Relaxed structures: YAs on BeTe(110)

The contact is strained to fit the semiconductor's face, in one or more orientations, and the learned potential PET-MAD chose the terminations. DFT then relaxed each cell, with the semiconductor's middle held.

A periodic cell with two interfaces (As11Be22Te25Y14), relaxed in r2SCAN:
72
Lattice="4.0024 5.6602 0 -4.0024 5.6602 0 -0.0043 5.5028 37.2456" pbc="T T T"
Be -2.001 2.83 0
Be 2.001 2.83 0
Te 0 4.245 0
Te 0 9.905 0
Be 0 5.66 2.001
Te -2.001 7.075 2.001
Te 2.001 7.075 2.001
Be 0 11.32 2.001
Te 0 4.245 4.002
Be -2.001 8.49 4.002
Be 2.001 8.49 4.002
Te 0 9.905 4.002
Be 0 5.66 6.003
Te -2.001 7.075 6.003
Te 2.001 7.075 6.003
Be 0 11.32 6.003
Te 0.003 4.226 7.99
Be -1.998 8.488 8.007
Be 2.004 8.488 8.007
Te 0.003 9.887 7.99
Be 0.006 5.648 9.941
Be 0.006 11.308 9.94
Te -1.995 7.095 10.008
Te 2.007 7.095 10.008
Te 0.006 4.447 12.095
Te 0.006 10.107 12.094
Y 0.005 7.292 12.605
Y 0.005 12.952 12.605
As -1.996 7.336 14.52
As 2.006 7.336 14.52
Y -1.995 10.167 14.594
Y 2.006 10.167 14.594
As 0.005 4.501 16.577
Y 0.005 7.332 16.63
As 0.005 10.161 16.58
Y 0.005 12.993 16.629
As -1.997 7.329 18.682
As 2.007 7.329 18.682
Y -2 10.16 18.673
Y 2.01 10.16 18.673
Y 0.005 7.326 20.712
Y 0.005 12.992 20.714
As 0.005 4.498 20.799
As 0.005 10.16 20.765
As -1.985 7.331 22.841
As 1.994 7.331 22.841
Y -1.959 10.161 22.794
Y 1.97 10.161 22.795
Y 0.005 7.415 24.807
Y 0.005 12.845 24.753
As 0.005 10.127 25.043
Te 0.005 4.427 25.187
Be 0.003 10.992 27.113
Be 0.003 5.529 27.344
Te -2.016 6.935 27.283
Te 2.023 6.935 27.283
Te 0 9.738 29.229
Be -2 8.344 29.252
Be 2 8.345 29.252
Te 0 15.399 29.276
Be -0.004 5.503 31.242
Be -0.004 11.163 31.242
Te -2.006 12.578 31.242
Te 1.997 12.578 31.242
Be -2.006 8.333 33.243
Be 1.997 8.333 33.243
Te -0.004 9.748 33.243
Te -0.004 15.408 33.243
Be -0.004 5.503 35.244
Be -0.004 11.163 35.244
Te -2.006 12.578 35.244
Te 1.997 12.578 35.244
